Relaxed structures: R-3m Bi2Te3(0001) on Fm-3m KCl(100)

6 cells of Bi2Te3(0001) on 5 of KCl(100), with [1-210] along [011]; the film is strained by +0.4% and −3.4% in the plane and +1.7% along its normal. The learned potential PET-MAD placed the film on the substrate, for up to three pairs of terminations. DFT then relaxed up to 6 Å on each side of the interface, with the rest of the substrate held and the rest of the film rigid, and the same atoms of each slab alone.

The interface (36 Bi, 30 Cl, 30 K and 54 Te atoms), relaxed in r2SCAN+rVV10:
150
Lattice="4.4126 0 0 0 22.0629 0 0 0 61.44" pbc="T T F"
Cl 4.41 0.002 6.644
Cl 4.41 4.414 6.644
Cl 4.41 8.827 6.644
Cl 4.41 13.239 6.644
Cl 4.41 17.652 6.644
K 2.205 2.208 6.67
K 2.205 6.621 6.67
K 2.205 11.033 6.67
K 2.205 15.446 6.67
K 2.205 19.858 6.67
K 0.007 0.005 9.762
Cl 2.209 2.209 9.762
K 0.007 4.418 9.762
Cl 2.209 6.622 9.762
K 0.007 8.83 9.762
Cl 2.209 11.035 9.762
K 0.007 13.243 9.762
Cl 2.209 15.447 9.762
K 0.007 17.655 9.762
Cl 2.209 19.86 9.762
Cl 0 0 12.886
K 2.206 2.206 12.886
Cl 0 4.413 12.886
K 2.206 6.619 12.886
Cl 0 8.825 12.886
K 2.206 11.031 12.886
Cl 0 13.238 12.886
K 2.206 15.444 12.886
Cl 0 17.65 12.886
K 2.206 19.857 12.886
K 0 0 16.007
Cl 2.206 2.206 16.007
K 0 4.413 16.007
Cl 2.206 6.619 16.007
K 0 8.825 16.007
Cl 2.206 11.031 16.007
K 0 13.238 16.007
Cl 2.206 15.444 16.007
K 0 17.65 16.007
Cl 2.206 19.857 16.007
Cl 0 0.004 19.141
K 2.208 2.208 19.134
Cl 0.003 4.413 19.134
K 2.211 6.624 19.105
Cl 0.003 8.835 19.138
K 2.208 11.039 19.135
Cl 0 13.243 19.145
K 2.208 15.445 19.123
Cl 0.001 17.655 19.108
K 2.208 19.864 19.123
K 4.393 0.004 22.239
K 0.012 4.421 22.224
Cl 2.245 6.628 22.196
K 0.009 8.838 22.233
K 4.392 13.26 22.245
Cl 2.214 15.475 22.249
K 0.017 17.666 22.17
Cl 2.182 2.207 22.273
Cl 2.177 11.056 22.27
Cl 2.212 19.857 22.251
Te 3.631 3.062 25.733
Te 1.398 6.734 25.742
Te 3.633 10.391 25.731
Te 1.422 14.056 25.725
Te 3.612 17.75 25.739
Te 1.423 21.447 25.728
Bi 3.646 0.576 27.474
Bi 1.403 4.252 27.474
Bi 3.631 7.918 27.491
Bi 1.41 11.586 27.465
Bi 3.641 15.258 27.467
Bi 1.399 18.959 27.461
Te 1.414 1.746 29.547
Te 3.631 12.776 29.544
Te 1.414 16.456 29.527
Te 3.622 20.135 29.532
Te 3.63 5.421 29.561
Te 1.403 9.1 29.564
Bi 3.624 2.922 31.616
Bi 1.418 6.599 31.616
Bi 3.624 10.276 31.616
Bi 1.418 13.953 31.616
Bi 3.624 17.63 31.616
Bi 1.418 21.308 31.616
Te 3.622 0.447 33.369
Te 1.415 4.124 33.369
Te 3.622 7.801 33.369
Te 1.415 11.478 33.369
Te 3.622 15.155 33.369
Te 1.415 18.832 33.369
Te 1.419 1.754 36.434
Te 3.626 5.431 36.434
Te 1.419 9.108 36.434
Te 3.626 12.786 36.434
Te 1.419 16.463 36.434
Te 3.626 20.14 36.434
Bi 3.628 2.954 38.183
Bi 1.422 6.631 38.183
Bi 3.628 10.308 38.183
Bi 1.422 13.985 38.183
Bi 3.628 17.662 38.183
Bi 1.422 21.34 38.183
Te 3.624 0.486 40.254
Te 1.418 4.163 40.254
Te 3.624 7.84 40.254
Te 1.418 11.518 40.254
Te 3.624 15.195 40.254
Te 1.418 18.872 40.254
Bi 1.418 1.696 42.325
Bi 3.624 5.373 42.325
Bi 1.418 9.05 42.325
Bi 3.624 12.727 42.325
Bi 1.418 16.405 42.325
Bi 3.624 20.082 42.325
Te 3.622 2.898 44.078
Te 1.415 6.575 44.078
Te 3.622 10.252 44.078
Te 1.415 13.93 44.078
Te 3.622 17.607 44.078
Te 1.415 21.284 44.078
Te 3.626 0.528 47.143
Te 1.419 4.206 47.143
Te 3.626 7.883 47.143
Te 1.419 11.56 47.143
Te 3.626 15.237 47.143
Te 1.419 18.914 47.143
Bi 1.422 1.728 48.893
Bi 3.628 5.405 48.893
Bi 1.422 9.082 48.893
Bi 3.628 12.759 48.893
Bi 1.422 16.437 48.893
Bi 3.628 20.114 48.893
Te 3.627 2.912 50.957
Te 1.421 6.589 50.957
Te 3.627 10.266 50.957
Te 1.421 13.943 50.957
Te 3.627 17.62 50.957
Te 1.421 21.297 50.957
Bi 3.63 0.418 53.051
Bi 1.424 4.095 53.051
Bi 3.63 7.772 53.051
Bi 1.424 11.449 53.051
Bi 3.63 15.127 53.051
Bi 1.424 18.804 53.051
Te 1.422 1.608 54.791
Te 3.628 5.285 54.791
Te 1.422 8.962 54.791
Te 3.628 12.639 54.791
Te 1.422 16.317 54.791
Te 3.628 19.994 54.791

The strained slab of R-3m Bi2Te3(0001) alone (36 Bi and 54 Te atoms), relaxed in r2SCAN+rVV10:
90
Lattice="4.4126 0 0 0 22.0629 0 0 0 43.2" pbc="T T F"
Te 3.627 3.049 7.068
Te 1.418 6.724 7.069
Te 3.624 10.403 7.069
Te 1.419 14.082 7.068
Te 3.624 17.756 7.067
Te 1.421 21.433 7.067
Bi 3.628 0.561 8.806
Bi 1.421 4.237 8.807
Bi 3.626 7.918 8.806
Bi 1.419 11.594 8.806
Bi 3.626 15.27 8.807
Bi 1.42 18.946 8.805
Te 1.419 1.743 10.895
Te 3.624 5.423 10.895
Te 1.417 9.1 10.895
Te 3.623 12.777 10.895
Te 1.416 16.454 10.896
Te 3.624 20.131 10.891
Bi 3.623 2.919 12.958
Bi 1.416 6.596 12.958
Bi 3.623 10.274 12.958
Bi 1.416 13.951 12.958
Bi 3.623 17.628 12.958
Bi 1.416 21.305 12.958
Te 3.62 0.444 14.711
Te 1.414 4.121 14.711
Te 3.62 7.798 14.711
Te 1.414 11.476 14.711
Te 3.62 15.153 14.711
Te 1.414 18.83 14.711
Te 1.418 1.752 17.776
Te 3.624 5.429 17.776
Te 1.418 9.106 17.776
Te 3.624 12.783 17.776
Te 1.418 16.46 17.776
Te 3.624 20.137 17.776
Bi 3.627 2.951 19.525
Bi 1.421 6.628 19.525
Bi 3.627 10.306 19.525
Bi 1.421 13.983 19.525
Bi 3.627 17.66 19.525
Bi 1.421 21.337 19.525
Te 3.623 0.484 21.596
Te 1.416 4.161 21.596
Te 3.623 7.838 21.596
Te 1.416 11.515 21.596
Te 3.623 15.192 21.596
Te 1.416 18.869 21.596
Bi 1.416 1.694 23.667
Bi 3.623 5.371 23.667
Bi 1.416 9.048 23.667
Bi 3.623 12.725 23.667
Bi 1.416 16.402 23.667
Bi 3.623 20.079 23.667
Te 3.62 2.896 25.42
Te 1.414 6.573 25.42
Te 3.62 10.25 25.42
Te 1.414 13.927 25.42
Te 3.62 17.604 25.42
Te 1.414 21.281 25.42
Te 3.624 0.526 28.485
Te 1.418 4.203 28.485
Te 3.624 7.88 28.485
Te 1.418 11.557 28.485
Te 3.624 15.235 28.485
Te 1.418 18.912 28.485
Bi 1.421 1.726 30.235
Bi 3.627 5.403 30.235
Bi 1.421 9.08 30.235
Bi 3.627 12.757 30.235
Bi 1.421 16.434 30.235
Bi 3.627 20.111 30.235
Te 3.626 2.909 32.298
Te 1.419 6.586 32.298
Te 3.626 10.263 32.298
Te 1.419 13.941 32.298
Te 3.626 17.618 32.298
Te 1.419 21.295 32.298
Bi 3.628 0.416 34.393
Bi 1.422 4.093 34.393
Bi 3.628 7.77 34.393
Bi 1.422 11.447 34.393
Bi 3.628 15.124 34.393
Bi 1.422 18.801 34.393
Te 1.42 1.605 36.133
Te 3.626 5.282 36.133
Te 1.42 8.96 36.133
Te 3.626 12.637 36.133
Te 1.42 16.314 36.133
Te 3.626 19.991 36.133
